Relaxed structures from a DFT study of an adatom of Ge on free-standing monolayer GeS (puckered)

They can include metastable forms and reference structures, such as a clean host or a free molecule. Learned potentials proposed many of the starting structures, and made any amorphous part.

A slab (Ge51S50), relaxed in HSE06:
101
Lattice="17.7165 0 0 0 23.2662 0 0 0 19" pbc="T T F"
Ge 0.035 0.019 7.476
Ge 3.634 0.042 7.621
Ge 7.201 4.633 7.704
Ge 10.705 4.62 7.743
Ge 14.202 4.63 7.749
Ge 0.046 4.7 7.708
Ge 3.669 4.717 7.673
Ge 0.005 9.268 7.746
Ge 3.569 9.26 7.736
Ge 7.118 9.283 7.748
Ge 3.517 13.841 7.727
Ge 7.034 13.835 7.713
Ge 10.557 13.899 7.735
Ge 10.554 18.448 7.676
Ge 17.615 18.504 7.731
Ge 3.48 18.592 7.744
Ge 7.023 18.566 7.737
Ge 7.231 23.241 7.675
Ge 10.662 9.287 7.76
Ge 14.185 9.283 7.761
Ge 0.001 13.889 7.755
Ge 14.146 13.955 7.779
Ge 14.061 18.417 7.802
S 1.773 21.675 7.799
Ge 10.807 23.11 7.797
Ge 14.203 23.202 7.808
S 1.87 3.123 7.939
S 12.261 16.751 7.896
S 5.374 21.687 7.937
S 5.403 3.045 7.963
S 8.95 3.002 8.025
S 16.014 3.036 8.017
S 1.786 7.65 8.019
S 5.352 7.654 8.02
S 8.897 7.675 8.043
S 1.758 12.239 8.04
S 5.272 12.226 8.038
S 8.796 12.228 8.016
S 12.381 12.329 8.05
S 15.935 16.834 7.993
S 8.734 16.909 8.019
S 8.948 21.59 8.034
S 12.464 3.007 8.07
S 12.43 7.665 8.068
S 15.954 7.658 8.054
S 15.925 12.319 8.065
S 1.734 16.988 8.076
S 5.223 17.003 8.092
S 16.087 21.763 8.147
S 12.557 21.515 8.211
S 0.182 0.83 9.789
S 3.616 0.722 9.912
S 7.169 0.682 9.969
S 0.051 5.339 10.012
S 3.607 5.346 9.986
S 7.146 5.331 10.003
S 10.675 5.338 10.038
S 14.223 5.321 10.047
S 3.54 9.922 10.04
S 14.17 10.002 10.048
S 17.712 9.961 10.042
S 0.004 14.585 10.043
S 3.505 14.582 10.019
S 7.004 14.575 10.003
S 10.529 14.569 10.005
S 10.578 19.153 9.978
S 7.027 19.348 10.013
S 17.674 19.295 10.042
S 3.473 19.514 10.027
Ge 1.593 20.902 9.976
S 10.714 0.663 10.066
S 14.271 0.74 10.087
S 7.082 9.946 10.051
S 10.633 10.001 10.051
S 14.13 14.676 10.067
S 14.032 18.741 10.089
Ge 5.419 2.306 10.246
Ge 1.958 2.44 10.223
Ge 8.946 2.276 10.318
Ge 15.99 2.39 10.301
Ge 8.901 6.949 10.332
Ge 15.985 6.946 10.341
Ge 1.827 6.952 10.309
Ge 5.381 6.951 10.309
Ge 5.301 11.54 10.342
Ge 1.777 11.552 10.337
Ge 8.836 11.596 10.323
Ge 12.393 11.627 10.341
Ge 15.949 11.596 10.349
Ge 8.791 16.17 10.317
Ge 15.933 16.243 10.314
Ge 12.325 16.321 10.25
Ge 8.919 20.83 10.322
Ge 5.351 21.061 10.258
Ge 12.441 2.307 10.374
Ge 12.44 6.94 10.354
Ge 1.746 16.185 10.359
Ge 5.263 16.175 10.36
Ge 12.556 20.517 10.463
Ge 16.095 21.15 10.482
Ge 0.424 22.494 11.524

A slab (Ge51S50), relaxed in HSE06:
101
Lattice="17.7165 0 0 0 23.2662 0 0 0 19" pbc="T T F"
Ge 17.519 21.591 7.385
Ge 1.194 0.137 8.585
Ge 14.155 23.039 8.563
Ge 3.808 0.532 8.7
Ge 3.518 18.405 8.747
S 1.663 21.025 8.695
Ge 7.019 23.228 8.733
Ge 10.579 23.169 8.703
Ge 14.208 4.643 8.785
Ge 0.046 4.745 8.804
Ge 10.694 4.652 8.844
Ge 17.605 18.324 8.758
Ge 14.087 18.402 8.819
Ge 7.025 18.471 8.81
Ge 10.565 18.462 8.845
S 16.025 3.054 8.929
Ge 3.637 4.849 8.921
Ge 7.205 4.792 8.915
Ge 17.693 13.855 8.95
S 15.752 21.281 8.923
S 12.456 3.006 9.034
Ge 0.009 9.295 8.974
Ge 3.57 9.296 8.997
Ge 7.128 9.297 9.012
Ge 10.668 9.292 9
Ge 14.18 9.292 8.974
Ge 3.536 13.845 8.952
Ge 7.074 13.847 8.98
Ge 10.595 13.856 8.982
Ge 14.129 13.863 8.975
S 12.32 21.53 8.99
S 8.784 21.597 9.041
S 5.169 21.722 9.033
S 8.904 3.08 9.11
S 1.87 3.203 9.123
S 1.731 16.802 9.101
S 5.406 3.232 9.161
S 15.956 7.684 9.235
S 5.299 16.828 9.172
S 12.305 16.837 9.226
S 15.828 16.75 9.165
S 8.792 16.886 9.213
S 1.791 7.687 9.261
S 5.352 7.688 9.29
S 8.903 7.687 9.282
S 12.431 7.67 9.257
S 5.308 12.242 9.303
S 8.841 12.241 9.312
S 1.758 12.253 9.282
S 12.366 12.256 9.301
S 15.916 12.265 9.281
S 0.248 0.614 10.705
S 14.277 0.552 10.823
S 10.675 0.635 10.989
S 7.104 0.727 11.029
S 3.634 0.896 11.026
S 17.617 19.084 11.032
S 3.475 19.218 11.003
Ge 16.088 2.12 11.113
S 14.23 5.24 11.117
S 0.016 5.315 11.137
S 14.089 19.21 11.093
S 6.982 19.33 11.051
S 10.551 19.299 11.096
Ge 1.627 20.749 11.088
S 10.698 5.278 11.169
S 7.167 5.377 11.247
S 3.513 14.604 11.229
S 17.686 14.598 11.233
Ge 12.518 2.169 11.278
S 3.586 5.384 11.251
S 3.541 9.955 11.303
S 7.098 9.953 11.322
S 10.645 9.952 11.311
S 14.176 9.964 11.284
S 17.71 9.962 11.281
S 7.051 14.593 11.264
S 10.566 14.593 11.272
S 14.109 14.567 11.272
Ge 15.915 20.767 11.274
Ge 5.181 20.927 11.29
Ge 8.772 20.919 11.341
Ge 12.35 20.884 11.315
Ge 8.928 2.262 11.367
Ge 1.777 2.351 11.385
Ge 5.448 2.432 11.431
Ge 1.736 16.227 11.44
Ge 12.477 6.848 11.517
Ge 1.759 6.943 11.541
Ge 15.947 6.881 11.5
Ge 5.281 16.221 11.49
Ge 8.805 16.219 11.527
Ge 12.342 16.197 11.538
Ge 15.883 16.187 11.492
Ge 8.973 6.932 11.562
Ge 5.381 6.98 11.582
Ge 1.762 11.57 11.585
Ge 5.317 11.562 11.606
Ge 8.873 11.561 11.615
Ge 12.405 11.569 11.602
Ge 15.936 11.574 11.582

A slab (Ge51S50, charge -1, net moment 1 μB), relaxed in r2SCAN+rVV10:
101
Lattice="17.6653 0 0 0 23.0312 0 0 0 19" pbc="T T F"
Ge 7.062 9.211 7.443
Ge 10.603 9.211 7.443
Ge 7.072 13.756 7.41
Ge 10.593 13.755 7.41
Ge 7.083 4.544 7.528
Ge 10.583 4.544 7.527
Ge 0 4.635 7.519
Ge 3.587 4.612 7.518
Ge 14.079 4.612 7.517
Ge 0 9.2 7.474
Ge 3.534 9.198 7.459
Ge 14.131 9.198 7.459
Ge 0 13.836 7.537
Ge 3.514 13.819 7.486
Ge 14.152 13.819 7.486
Ge 7.067 18.309 7.464
Ge 10.599 18.309 7.464
Ge -0.001 22.942 7.475
Ge 3.568 18.363 7.636
Ge 14.097 18.362 7.634
Ge 10.646 22.944 7.649
S 8.833 7.604 7.745
S 8.833 12.101 7.67
S 5.268 12.176 7.717
S 12.397 12.176 7.717
S 5.334 16.657 7.685
S 8.833 16.703 7.72
S 12.331 16.656 7.685
Ge 7.019 22.944 7.65
Ge 3.503 22.975 7.711
Ge 14.163 22.974 7.712
S 1.791 3.043 7.841
S 15.875 3.043 7.841
S 1.766 7.584 7.771
S 5.3 7.588 7.759
S 12.365 7.589 7.759
S 15.899 7.584 7.771
S 1.756 12.192 7.777
S 15.91 12.192 7.777
Ge 0 18.5 7.843
S 8.833 2.936 7.879
S 5.307 2.967 7.881
S 12.359 2.967 7.88
S 1.721 16.811 7.906
S 15.944 16.811 7.906
S 8.833 21.379 7.899
S 5.244 21.366 8.013
S 12.421 21.366 8.013
S 1.695 21.453 8.148
S 15.97 21.453 8.15
S 0 0.924 9.716
S 3.533 9.888 9.75
S 7.06 9.901 9.732
S 10.606 9.901 9.732
S 14.132 9.888 9.749
S 7.076 14.387 9.698
S 10.589 14.387 9.698
S 0 5.335 9.809
S 3.548 5.334 9.807
S 7.077 5.33 9.799
S 10.588 5.329 9.798
S 14.118 5.334 9.806
S 0 9.886 9.769
S 0 14.446 9.841
S 3.548 14.474 9.784
S 14.118 14.474 9.785
S 7.098 18.953 9.78
S 10.568 18.953 9.781
S 7.064 0.666 9.936
S 10.601 0.667 9.935
S 3.65 18.775 9.911
S 14.016 18.774 9.909
S 3.523 0.757 9.976
S 14.142 0.758 9.976
Ge 5.297 11.516 10.02
Ge 8.833 11.526 9.984
Ge 12.368 11.516 10.02
Ge 8.833 15.979 10.02
Ge 5.333 16.096 10.006
Ge 12.333 16.096 10.006
Ge 1.777 6.946 10.079
Ge 5.32 6.947 10.069
Ge 8.833 6.949 10.056
Ge 12.345 6.947 10.068
Ge 15.889 6.946 10.079
Ge 1.77 11.501 10.062
Ge 15.895 11.501 10.062
Ge 5.341 2.318 10.204
Ge 8.833 2.269 10.196
Ge 12.324 2.319 10.204
Ge 1.838 2.463 10.166
Ge 15.827 2.463 10.166
Ge 1.778 16.066 10.171
Ge 15.887 16.065 10.171
S 0 19.05 10.216
Ge 8.833 20.538 10.153
Ge 5.251 20.427 10.268
Ge 12.415 20.427 10.268
Ge 1.592 20.836 10.469
Ge 16.074 20.836 10.472
Ge 0.002 22.557 11.59

A slab (Ge51S50, charge -1, net moment 1 μB), relaxed in r2SCAN+rVV10:
101
Lattice="17.6653 0 0 0 23.0312 0 0 0 19" pbc="T T F"
Ge 16.173 20.219 7.39
Ge 0.043 22.275 7.826
Ge 14.144 18.443 8.659
Ge 17.568 18.411 8.661
Ge 0.008 13.777 8.819
Ge 14.122 13.762 8.829
Ge 3.556 18.289 8.811
Ge 10.62 18.287 8.829
Ge 3.522 22.998 8.827
Ge 10.569 0.007 8.877
Ge 14.066 0.176 8.924
Ge 0.003 4.529 8.921
Ge 3.491 4.541 8.912
Ge 7.029 4.561 8.941
Ge 10.596 4.576 8.945
Ge 14.166 4.553 8.927
Ge 0.001 9.168 8.891
Ge 3.524 9.179 8.914
Ge 7.063 9.18 8.933
Ge 10.596 9.169 8.922
Ge 14.137 9.163 8.898
Ge 3.556 13.801 8.92
Ge 7.076 13.752 8.929
Ge 10.59 13.78 8.927
S 15.864 16.771 8.909
Ge 7.084 18.317 8.877
S 1.903 21.222 8.903
Ge 7.077 23.003 8.866
S 15.902 12.165 9.141
S 1.848 16.665 9.096
S 12.324 16.673 9.145
S 5.327 21.398 9.11
S 8.843 21.392 9.144
S 12.373 21.473 9.108
S 1.757 2.946 9.239
S 5.275 2.947 9.226
S 8.818 2.978 9.234
S 1.764 7.571 9.211
S 5.293 7.579 9.218
S 8.828 7.563 9.228
S 12.363 7.565 9.214
S 15.902 7.564 9.207
S 8.834 12.143 9.224
S 1.777 12.187 9.173
S 5.31 12.152 9.218
S 12.361 12.161 9.184
S 5.34 16.711 9.211
S 8.838 16.716 9.204
S 12.364 2.974 9.256
S 15.901 2.952 9.257
S 15.875 21.627 9.261
S 17.623 19.102 10.919
S 14.178 19.133 10.991
S 14.162 14.501 11.108
S 17.644 14.526 11.092
S 3.52 19.094 11.092
S 7.081 19.076 11.148
S 10.639 19.086 11.102
S 3.488 0.558 11.153
S 7.057 0.622 11.179
S 10.586 0.652 11.197
S 14.125 0.673 11.246
S 0.001 5.267 11.231
S 3.525 5.276 11.213
S 7.045 5.268 11.236
S 10.595 5.274 11.239
S 14.133 5.282 11.224
S 3.517 9.89 11.211
S 7.065 9.854 11.234
S 10.612 9.87 11.219
S 14.144 9.882 11.188
S 17.662 9.892 11.181
S 3.55 14.431 11.229
S 7.082 14.439 11.235
S 10.6 14.42 11.235
Ge 1.734 20.736 11.219
S 0.002 0.721 11.307
Ge 15.891 16.162 11.263
Ge 15.903 11.509 11.448
Ge 1.791 16.104 11.384
Ge 12.361 16.079 11.424
Ge 5.295 20.688 11.403
Ge 8.86 20.672 11.432
Ge 12.397 20.706 11.38
Ge 5.232 2.169 11.501
Ge 8.805 2.238 11.519
Ge 1.762 6.87 11.518
Ge 5.274 6.879 11.518
Ge 8.816 6.872 11.526
Ge 12.373 6.883 11.516
Ge 15.909 6.873 11.517
Ge 1.755 11.508 11.474
Ge 5.3 11.479 11.512
Ge 8.833 11.468 11.52
Ge 12.379 11.486 11.484
Ge 8.849 16.047 11.509
Ge 5.312 16.052 11.51
Ge 15.935 20.652 11.494
Ge 1.739 2.211 11.586
Ge 12.354 2.263 11.552
Ge 15.97 2.261 11.61

A slab (Ge51S50, charge -1, net moment 1 μB), relaxed in HSE06:
101
Lattice="17.7165 0 0 0 23.2662 0 0 0 19" pbc="T T F"
Ge 7.092 13.848 7.409
Ge 10.625 13.848 7.411
Ge 7.094 18.421 7.414
Ge 10.623 18.421 7.416
Ge 0 4.685 7.548
Ge 3.601 4.659 7.548
Ge 14.115 4.659 7.549
Ge 0 9.271 7.507
Ge 3.543 9.273 7.494
Ge 7.081 9.291 7.484
Ge 10.636 9.291 7.485
Ge 14.173 9.273 7.496
Ge 0 13.938 7.533
Ge 3.523 13.92 7.485
Ge 14.194 13.921 7.487
Ge 0 23.193 7.469
Ge 7.107 4.59 7.556
Ge 10.61 4.591 7.557
S 5.353 16.778 7.649
Ge 3.594 18.499 7.611
Ge 14.123 18.5 7.613
S 8.859 12.194 7.68
S 5.278 12.275 7.729
S 12.439 12.275 7.731
S 8.858 16.812 7.684
S 12.364 16.777 7.651
Ge 7.035 23.142 7.651
Ge 10.682 23.141 7.652
Ge 3.525 23.188 7.704
Ge 14.192 23.188 7.705
S 1.771 7.656 7.806
S 5.315 7.666 7.798
S 8.858 7.688 7.789
S 12.402 7.666 7.8
S 15.946 7.656 7.807
S 1.759 12.296 7.787
S 15.957 12.296 7.788
Ge 0 18.659 7.801
S 5.327 3.013 7.897
S 8.858 2.98 7.9
S 12.389 3.013 7.898
S 1.797 3.088 7.853
S 15.92 3.089 7.854
S 1.723 16.966 7.87
S 15.993 16.966 7.872
S 8.858 21.583 7.897
S 5.254 21.566 8.021
S 12.462 21.566 8.023
S 1.691 21.689 8.123
S 16.025 21.689 8.124
S 0 0.922 9.716
S 7.096 14.506 9.687
S 10.62 14.506 9.688
S 7.124 19.095 9.723
S 10.592 19.094 9.724
S 0 5.386 9.835
S 3.558 5.385 9.834
S 7.098 5.385 9.825
S 10.618 5.385 9.826
S 14.159 5.385 9.835
S 0 9.983 9.792
S 3.54 9.986 9.776
S 7.077 10.004 9.765
S 10.639 10.004 9.766
S 14.176 9.986 9.777
S 0 14.59 9.821
S 3.554 14.619 9.77
S 14.163 14.619 9.772
S 7.086 0.667 9.926
S 10.631 0.667 9.927
S 3.676 18.9 9.884
S 14.041 18.9 9.887
S 3.536 0.768 9.959
S 14.181 0.768 9.96
Ge 5.308 11.621 10.032
Ge 8.858 11.634 9.995
Ge 12.409 11.62 10.034
Ge 8.858 16.1 9.99
Ge 5.353 16.236 9.972
Ge 12.363 16.236 9.974
Ge 1.782 6.998 10.106
Ge 5.336 7.001 10.099
Ge 8.858 7.005 10.09
Ge 12.381 7.001 10.1
Ge 15.935 6.997 10.107
Ge 1.773 11.603 10.072
Ge 15.944 11.603 10.073
Ge 1.781 16.217 10.135
Ge 15.937 16.217 10.136
Ge 8.858 20.673 10.125
Ge 5.362 2.318 10.206
Ge 8.858 2.264 10.201
Ge 12.354 2.318 10.207
Ge 1.848 2.468 10.163
Ge 15.869 2.468 10.163
S 0.001 19.248 10.168
Ge 5.271 20.553 10.251
Ge 12.445 20.552 10.253
Ge 1.586 21.032 10.435
Ge 16.132 21.032 10.436
Ge 0.001 22.76 11.591

A slab (Ge51S50, charge -1, net moment 1 μB), relaxed in HSE06:
101
Lattice="17.7165 0 0 0 23.2662 0 0 0 19" pbc="T T F"
Ge 16.247 20.336 7.349
Ge 0.067 22.375 7.761
Ge 17.606 18.547 8.705
Ge 14.155 18.559 8.756
Ge 3.53 23.186 8.826
Ge 14.098 0.146 8.927
Ge 3.568 18.415 8.886
Ge 10.635 18.449 8.92
S 1.938 21.382 8.891
Ge 7.093 23.214 8.893
Ge 10.59 23.254 8.909
Ge 0 4.597 8.976
Ge 3.505 4.603 8.969
Ge 7.046 4.603 9
Ge 10.624 4.617 9.005
Ge 14.197 4.617 8.986
Ge 0 9.274 9.011
Ge 3.538 9.286 9.033
Ge 10.625 9.269 9.044
Ge 14.175 9.266 9.02
Ge 0.008 13.91 8.958
Ge 14.162 13.888 8.97
S 15.898 16.916 9.021
Ge 7.102 18.458 8.961
Ge 7.088 9.282 9.055
Ge 3.573 13.937 9.058
Ge 7.103 13.881 9.067
Ge 10.625 13.9 9.061
S 5.347 21.602 9.139
S 12.395 21.689 9.144
S 1.863 16.794 9.193
S 8.863 21.606 9.184
S 15.902 21.793 9.201
S 1.763 3.016 9.277
S 5.283 2.992 9.266
S 8.839 3.017 9.28
S 12.4 3.017 9.292
S 15.939 3.022 9.292
S 1.77 7.678 9.315
S 5.311 7.684 9.323
S 8.854 7.659 9.332
S 12.397 7.664 9.318
S 15.948 7.668 9.311
S 1.785 12.324 9.311
S 12.399 12.286 9.33
S 15.947 12.298 9.285
S 12.356 16.843 9.259
S 5.365 16.851 9.326
S 8.866 16.869 9.32
S 5.333 12.282 9.355
S 8.867 12.27 9.364
S 17.666 19.303 10.936
S 3.482 0.55 11.144
S 3.528 19.287 11.141
S 14.211 19.336 11.057
S 7.068 0.626 11.197
S 10.612 0.659 11.218
S 14.175 0.668 11.241
S 14.204 14.662 11.238
S 17.697 14.683 11.221
S 7.097 19.287 11.207
S 10.664 19.302 11.168
Ge 1.74 20.93 11.212
S 17.71 0.745 11.29
S 0 5.325 11.29
S 3.536 5.335 11.273
S 7.063 5.315 11.294
S 10.625 5.317 11.299
S 14.17 5.338 11.286
S -0.001 9.999 11.301
S 3.53 9.997 11.33
S 10.644 9.966 11.343
S 14.186 9.981 11.313
S 7.09 9.958 11.356
S 3.568 14.58 11.361
S 7.112 14.586 11.366
S 10.639 14.58 11.358
Ge 15.944 16.323 11.377
Ge 5.301 20.896 11.434
Ge 12.431 20.925 11.418
Ge 5.225 2.158 11.521
Ge 8.823 2.239 11.55
Ge 12.399 16.238 11.545
Ge 1.807 16.262 11.484
Ge 8.876 20.891 11.473
Ge 15.983 20.881 11.457
Ge 1.742 2.212 11.602
Ge 12.401 2.255 11.57
Ge 16.012 2.27 11.627
Ge 1.767 6.921 11.603
Ge 5.293 6.926 11.603
Ge 8.842 6.909 11.611
Ge 12.403 6.927 11.603
Ge 15.952 6.924 11.603
Ge 1.763 11.614 11.602
Ge 5.32 11.584 11.639
Ge 12.414 11.58 11.62
Ge 15.948 11.609 11.581
Ge 5.335 16.201 11.626
Ge 8.878 16.202 11.625
Ge 8.864 11.566 11.651

A slab (Ge51S50, charge -2), relaxed in r2SCAN+rVV10:
101
Lattice="17.6653 0 0 0 23.0312 0 0 0 19" pbc="T T F"
Ge -0.001 0.124 7.462
Ge 7.087 13.736 7.632
Ge 10.578 13.736 7.632
Ge -0.001 4.702 7.687
Ge 3.612 4.663 7.718
Ge 14.053 4.662 7.719
Ge -0.001 9.227 7.701
Ge 3.544 9.223 7.692
Ge 14.12 9.222 7.693
Ge 7.057 9.259 7.69
Ge 10.608 9.258 7.69
Ge 7.105 4.548 7.756
Ge 10.56 4.548 7.756
S 8.832 12.028 7.825
Ge 0 13.831 7.787
Ge 3.527 13.875 7.786
Ge 14.137 13.874 7.785
Ge 7.087 18.356 7.825
Ge 10.577 18.355 7.825
Ge 3.564 22.995 7.797
Ge 14.1 22.995 7.799
S 5.246 12.188 7.949
S 12.418 12.187 7.949
Ge 6.982 22.836 7.943
Ge 10.683 22.836 7.943
S 1.798 3.112 7.985
S 15.866 3.111 7.987
S 1.766 7.608 7.981
S 5.305 7.606 7.985
S 12.36 7.605 7.986
S 15.899 7.608 7.982
S 8.832 7.653 7.98
S 1.78 12.211 8.018
S 15.885 12.21 8.017
S 5.347 16.692 7.959
S 12.316 16.691 7.959
Ge -0.001 18.477 7.994
S 8.832 2.912 8.108
S 5.32 2.996 8.084
S 12.344 2.996 8.084
S 8.832 16.73 8.053
S 1.702 16.761 8.144
S 15.961 16.761 8.143
Ge 3.53 18.338 8.062
Ge 14.132 18.337 8.059
S 1.676 21.6 8.079
S 15.989 21.6 8.083
S 8.833 21.326 8.233
S 5.172 21.289 8.317
S 12.492 21.288 8.318
S 0 0.941 9.776
S 7.079 14.302 9.895
S 10.585 14.302 9.896
S 7.085 5.346 10.02
S 10.579 5.346 10.021
S 0 5.351 9.992
S 3.547 5.352 10.013
S 14.118 5.352 10.014
S 0 9.902 9.993
S 3.534 9.89 9.979
S 7.055 9.937 9.97
S 10.609 9.937 9.97
S 14.131 9.889 9.98
S 3.494 0.772 10.08
S 14.17 0.772 10.081
S -0.001 14.376 10.084
S 3.552 14.531 10.088
S 14.113 14.529 10.087
S 7.06 18.978 10.144
S 10.603 18.976 10.145
S 7.039 0.657 10.19
S 10.625 0.657 10.19
Ge 5.294 11.543 10.249
Ge 12.371 11.542 10.25
Ge 8.832 11.606 10.161
Ge 1.805 2.453 10.304
Ge 15.859 2.453 10.306
Ge 1.772 6.959 10.283
Ge 5.321 6.963 10.284
Ge 8.832 6.975 10.28
Ge 12.343 6.962 10.285
Ge 15.893 6.958 10.283
Ge 1.778 11.51 10.292
Ge 15.887 11.51 10.292
Ge 8.831 15.855 10.305
Ge 5.338 16.202 10.298
Ge 12.325 16.198 10.297
S -0.001 19.216 10.267
Ge 8.832 2.245 10.42
Ge 5.303 2.314 10.396
Ge 12.361 2.313 10.397
Ge 1.727 16.058 10.416
Ge 15.937 16.058 10.415
S 3.708 18.424 10.377
S 13.957 18.425 10.373
Ge 1.752 20.966 10.393
Ge 15.914 20.969 10.398
Ge 8.832 20.52 10.504
Ge 5.024 20.377 10.602
Ge 12.639 20.375 10.602
Ge 0.003 22.453 11.538

A slab (Ge51S50, charge -2), relaxed in HSE06:
101
Lattice="17.7165 0 0 0 23.2662 0 0 0 19" pbc="T T F"
Ge 17.647 0.157 7.472
Ge 10.64 13.848 7.605
Ge 7.109 13.877 7.642
Ge 3.645 4.72 7.703
Ge 14.074 4.675 7.725
Ge 17.701 4.756 7.677
Ge 0.011 9.29 7.668
Ge 3.57 9.3 7.675
Ge 7.093 9.34 7.682
Ge 10.641 9.328 7.668
Ge 14.165 9.289 7.66
Ge 0.012 13.882 7.718
Ge 14.221 13.908 7.69
Ge 10.646 18.375 7.724
Ge 3.645 23.234 7.747
Ge 7.148 4.592 7.755
Ge 10.588 4.564 7.762
S 8.861 12.171 7.82
Ge 3.546 13.98 7.778
S 1.789 7.672 7.948
S 15.95 7.67 7.943
S 15.959 12.233 7.938
S 5.28 12.301 7.947
S 12.474 12.258 7.889
S 12.415 16.73 7.869
Ge 7.155 18.479 7.908
Ge 0.066 18.575 7.9
Ge 14.084 23.176 7.858
S 15.907 3.137 7.99
S 1.803 3.181 7.951
S 5.337 7.685 7.968
S 8.864 7.727 7.97
S 12.393 7.675 7.958
S 1.805 12.282 7.967
S 5.365 16.81 7.996
S 8.9 16.758 7.96
Ge 14.182 18.435 7.963
S 1.68 21.893 7.95
Ge 10.64 22.968 8.007
S 8.855 2.943 8.129
S 5.354 3.049 8.077
S 12.371 3.01 8.11
S 1.726 16.841 8.07
S 16.057 16.906 8.093
Ge 3.561 18.447 8.098
S 16.028 21.832 8.13
Ge 6.958 22.939 8.082
S 8.815 21.456 8.395
S 12.492 21.466 8.375
S 5.057 21.492 8.522
S 0.009 0.978 9.773
S 10.653 10.033 9.94
S 14.182 9.958 9.941
S 7.129 14.448 9.912
S 10.663 14.401 9.872
S 3.488 0.854 10.006
S 0.001 5.419 9.97
S 3.567 5.417 9.991
S 7.113 5.415 10.012
S 10.613 5.408 10.011
S 14.157 5.415 9.999
S 0.016 9.963 9.955
S 3.557 9.976 9.957
S 7.092 10.031 9.957
S 0.003 14.441 10.004
S 14.207 14.584 9.983
S 10.687 18.969 10.046
S 14.197 0.782 10.114
Ge 8.875 11.699 10.142
S 3.554 14.618 10.073
S 10.635 0.665 10.222
Ge 1.786 7.029 10.245
Ge 15.936 7.032 10.243
Ge 1.786 11.595 10.242
Ge 5.319 11.636 10.232
Ge 12.432 11.633 10.192
Ge 15.951 11.581 10.223
Ge 8.91 16.022 10.239
Ge 12.407 16.232 10.203
S 7.127 18.935 10.182
S 0.14 19.457 10.172
Ge 1.706 21.254 10.21
S 7.045 0.694 10.253
Ge 1.812 2.532 10.26
Ge 15.877 2.482 10.29
Ge 5.346 7.033 10.262
Ge 8.867 7.041 10.267
Ge 12.378 7.029 10.256
Ge 16.01 16.12 10.346
Ge 5.385 16.286 10.315
S 14.062 18.589 10.262
Ge 8.856 2.266 10.444
Ge 12.369 2.315 10.421
Ge 5.316 2.363 10.387
Ge 1.727 16.162 10.35
S 3.631 18.499 10.408
Ge 16.042 21.143 10.44
Ge 8.84 20.41 10.603
Ge 12.576 20.381 10.598
Ge 4.232 20.743 10.745
Ge 0.114 22.68 11.528

A slab (Ge51S50, charge +2), relaxed in HSE06:
101
Lattice="17.7165 0 0 0 23.2662 0 0 0 19" pbc="T T F"
Ge 0.006 0.037 7.497
Ge 0.007 18.229 7.496
Ge 3.642 0.124 7.749
Ge 14.087 0.124 7.749
Ge 7.135 0.038 7.809
Ge 10.594 0.038 7.808
Ge 3.528 18.528 7.84
Ge 14.202 18.529 7.842
S 1.773 21.724 7.816
S 15.957 21.724 7.816
Ge 7.107 4.644 7.92
Ge 10.622 4.645 7.919
Ge 0.007 4.692 7.886
Ge 3.585 4.659 7.894
Ge 14.145 4.659 7.893
Ge 0.007 13.785 7.919
Ge 0.007 9.22 7.972
Ge 3.568 9.22 7.989
Ge 7.101 9.213 8.012
Ge 10.628 9.212 8.011
Ge 14.161 9.22 7.988
Ge 3.573 13.822 7.961
Ge 14.157 13.822 7.962
Ge 7.096 13.878 8.008
Ge 10.633 13.878 8.008
Ge 10.645 18.65 7.954
Ge 7.084 18.65 7.954
S 1.776 3.031 8.123
S 15.953 3.031 8.122
S 1.829 16.838 8.13
S 15.9 16.838 8.13
S 5.318 21.712 8.081
S 8.865 21.665 8.146
S 12.412 21.712 8.08
S 5.328 3.009 8.169
S 8.865 3.012 8.187
S 12.401 3.01 8.168
S 1.786 7.609 8.275
S 5.328 7.597 8.307
S 8.864 7.594 8.315
S 12.401 7.597 8.306
S 15.944 7.609 8.274
S 1.795 12.224 8.29
S 15.935 12.224 8.29
S 5.349 12.255 8.345
S 12.381 12.255 8.344
S 5.299 17.049 8.33
S 12.43 17.049 8.331
S 8.865 17.071 8.328
S 8.865 12.295 8.371
S 0.007 19.217 9.743
S 0.006 0.695 9.873
Ge 1.602 20.879 9.939
Ge 16.128 20.879 9.94
S 3.525 0.677 10.078
S 7.092 0.684 10.133
S 10.637 0.685 10.133
S 14.204 0.678 10.077
S 3.54 5.242 10.221
S 7.09 5.246 10.249
S 10.64 5.246 10.248
S 14.19 5.242 10.22
S 0.006 5.266 10.205
S 0.006 14.577 10.211
S 3.419 19.541 10.158
S 7.04 19.475 10.222
S 10.69 19.475 10.222
S 14.311 19.541 10.16
S 0.006 9.907 10.279
S 3.554 9.911 10.297
S 7.099 9.91 10.32
S 10.631 9.91 10.32
S 14.175 9.911 10.296
S 3.545 14.61 10.259
S 14.185 14.61 10.259
S 7.089 14.694 10.296
S 10.641 14.694 10.296
Ge 1.849 2.365 10.386
Ge 15.88 2.365 10.385
Ge 5.315 21.148 10.416
Ge 12.414 21.149 10.416
Ge 5.339 2.296 10.457
Ge 8.865 2.305 10.48
Ge 12.39 2.297 10.456
Ge 1.762 16.18 10.489
Ge 15.967 16.18 10.49
Ge 8.865 21.063 10.486
Ge 1.782 6.878 10.559
Ge 5.322 6.855 10.592
Ge 8.865 6.856 10.604
Ge 12.408 6.855 10.592
Ge 15.947 6.878 10.559
Ge 1.779 11.512 10.603
Ge 5.326 11.512 10.644
Ge 12.403 11.512 10.644
Ge 15.951 11.512 10.603
Ge 5.288 16.233 10.629
Ge 12.441 16.233 10.63
Ge 8.865 16.3 10.623
Ge 8.865 11.515 10.665
Ge 0.007 22.259 11.504
